Relaxed structures: R-3m KErS2(10-11) on Pnma YF3(111)

2 cells of KErS2(10-11) on 1 of YF3(111), with [01-1-1] along [10-1]; the film is strained by +3.1% and −1.4% in the plane and −0.7% along its normal. The learned potential PET-MAD placed the film on the substrate, for up to three pairs of terminations. DFT then relaxed up to 6 Å on each side of the interface, with the rest of the substrate held and the rest of the film rigid, and the same atoms of each slab alone.

The interface (12 Er, 72 F, 12 K, 24 S and 24 Y atoms), relaxed in r2SCAN+rVV10:
144
Lattice="7.7075 0 0 2.4434 7.7188 0 0 0 53.76" pbc="T T F"
F 3.552 3.007 6.843
F 8.064 5.267 7.108
F 1.348 1.551 7.435
F 5.989 7.612 7.412
Y 1.575 3.658 7.885
F 3.412 5.198 7.911
F 9.597 7.419 8.011
Y 4.971 3.545 8.373
Y 4.04 7.314 8.521
F 7.195 3.179 8.663
F 5.757 5.55 8.732
Y 7.6 6.913 8.752
F 5.394 1.487 9.12
F 3.032 2.949 9.456
F 8.951 5.172 9.522
F 3.292 0.2 9.957
F 0.926 1.131 10.04
F 5.357 3.683 10.538
F 3.666 6.117 10.558
F 8.897 7.484 10.673
Y 6.758 1.968 11.029
F 8.596 3.321 11.231
F 7.04 5.761 11.191
Y 2.607 1.795 11.443
Y 9.205 5.488 11.762
F 3.212 3.951 11.946
F 4.796 1.478 12.056
Y 5.076 5.282 12.179
F 5.333 7.52 12.5
F 0.525 1.186 12.611
F 6.507 3.548 12.715
F 3.228 6.203 13.155
F 8.611 7.128 13.248
F 2.889 2.064 13.687
F 8.871 4.426 13.792
F 6.507 5.811 13.902
Y 4.319 0.346 14.212
F 4.601 4.142 14.332
F 6.168 1.672 14.435
Y 0.159 0.137 14.61
Y 6.793 3.808 14.968
F 0.785 2.274 15.143
F 4.795 7.522 15.246
Y 2.634 3.6 15.366
F 2.889 5.854 15.676
F 8.233 7.239 15.786
F 4.064 1.882 15.891
F 8.492 4.536 16.331
F 6.168 5.462 16.423
F 0.446 0.398 16.863
F 6.427 2.759 16.968
F 4.064 4.144 17.078
Y 4.319 6.398 17.388
F 2.158 2.476 17.508
F 3.725 0.005 17.61
Y 7.867 6.19 17.786
Y 4.35 2.142 18.144
F 6.049 0.608 18.319
F 2.352 5.856 18.422
Y 7.898 1.934 18.542
F 8.153 4.188 18.852
F 5.79 5.572 18.962
F 1.62 0.215 19.067
F 6.049 2.87 19.506
F 3.725 3.795 19.599
F 8.153 6.45 20.039
F 3.984 1.093 20.143
F 1.586 2.472 20.301
Y 1.871 4.737 20.563
F 7.416 0.781 20.73
F 3.728 6.053 20.811
Y 5.444 4.509 20.948
Y 1.886 0.486 21.336
F 6.028 6.679 21.501
F 7.638 4.218 21.604
Y 5.434 0.279 21.741
F 5.766 2.503 22.022
F 3.25 3.888 22.156
F 9.301 6.246 22.266
F 3.565 1.237 22.62
F 1.186 2.08 23.003
F 5.683 4.794 23.133
F 3.889 7.164 23.341
F 6.768 0.786 23.619
F 7.409 6.846 23.842
Y 7.032 3.101 23.895
Y 2.954 2.841 24.192
F 8.894 4.345 24.216
Y 9.634 6.48 24.467
F 5.037 2.615 24.566
F 3.59 4.997 24.584
Y 5.436 6.315 24.775
F 3.119 0.78 25.037
F 6.532 4.624 25.488
F 7.5 2.06 25.888
F 8.46 6.391 26.288
K 5.048 1.192 26.551
S 3.77 6.989 26.85
S 2.717 3.244 27.001
Er 0.705 1.777 27.906
Er 1.8 5.559 28.083
S 7.429 4.078 28.906
S 6.285 0.289 29.001
K 5.78 6.598 29.502
K 4.597 2.823 29.643
S 1.778 1.413 30.414
S 2.971 5.28 30.479
Er 8.528 3.802 31.384
Er 9.785 7.686 31.406
S 6.382 2.383 32.27
S 7.604 6.242 32.27
K 3.536 0.973 33.067
K 4.757 4.833 33.067
S 1.915 3.425 33.864
S 3.136 7.284 33.864
Er 7.437 2.008 34.757
Er 8.659 5.868 34.757
S 5.252 0.594 35.65
S 6.473 4.454 35.65
K 3.627 3.044 36.448
K 4.849 6.903 36.448
S 0.785 1.636 37.245
S 2.006 5.496 37.245
Er 6.307 0.22 38.138
Er 7.529 4.079 38.138
S 5.343 2.665 39.031
S 6.565 6.525 39.031
K 2.497 1.256 39.829
K 3.719 5.115 39.829
S 8.584 3.707 40.625
S 9.805 7.566 40.625
Er 7.634 6.134 41.548
Er 6.432 2.275 41.554
S 4.185 0.857 42.377
S 5.391 4.698 42.383
K 2.559 3.389 43.368
K 3.729 7.178 43.38
S 7.444 2.019 44.148
S 8.591 5.847 44.081
Er 5.119 0.562 44.828
Er 6.263 4.472 44.867
S 4.422 2.882 45.926
S 5.62 6.827 45.895
K 1.762 1.648 46.775

The strained slab of R-3m KErS2(10-11) alone (12 Er, 12 K and 24 S atoms), relaxed in r2SCAN+rVV10:
48
Lattice="7.7075 0 0 2.4434 7.7188 0 0 0 34.56" pbc="T T F"
K 4.228 0.604 7.004
S 2.801 3.135 7.916
S 4.014 7.069 7.904
Er 0.903 1.663 8.997
Er 2.187 5.476 8.964
S 6.303 0.202 9.649
S 7.602 4.093 9.716
K 4.752 2.785 10.371
K 5.913 6.561 10.402
S 1.819 1.367 11.405
S 3.058 5.247 11.398
Er 8.549 3.801 12.23
Er 9.753 7.661 12.228
S 6.391 2.368 13.114
S 7.613 6.227 13.114
K 3.545 0.958 13.911
K 4.766 4.818 13.911
S 1.924 3.41 14.708
S 3.145 7.269 14.708
Er 7.446 1.993 15.601
Er 8.668 5.853 15.601
S 5.261 0.579 16.495
S 6.483 4.439 16.495
K 3.636 3.029 17.292
K 4.858 6.889 17.292
S 0.794 1.621 18.089
S 2.015 5.481 18.089
Er 6.316 0.205 18.982
Er 7.538 4.064 18.982
S 5.353 2.65 19.876
S 6.574 6.51 19.876
K 2.506 1.241 20.673
K 3.728 5.1 20.673
S 8.593 3.692 21.47
S 9.814 7.552 21.47
Er 6.441 2.26 22.399
Er 7.643 6.119 22.393
S 4.194 0.842 23.222
S 5.4 4.683 23.228
K 2.568 3.374 24.213
K 3.738 7.163 24.225
S 8.601 5.832 24.926
S 7.454 2.004 24.993
Er 5.128 0.547 25.672
Er 6.272 4.457 25.711
S 5.629 6.812 26.74
S 4.431 2.867 26.77
K 1.771 1.633 27.619
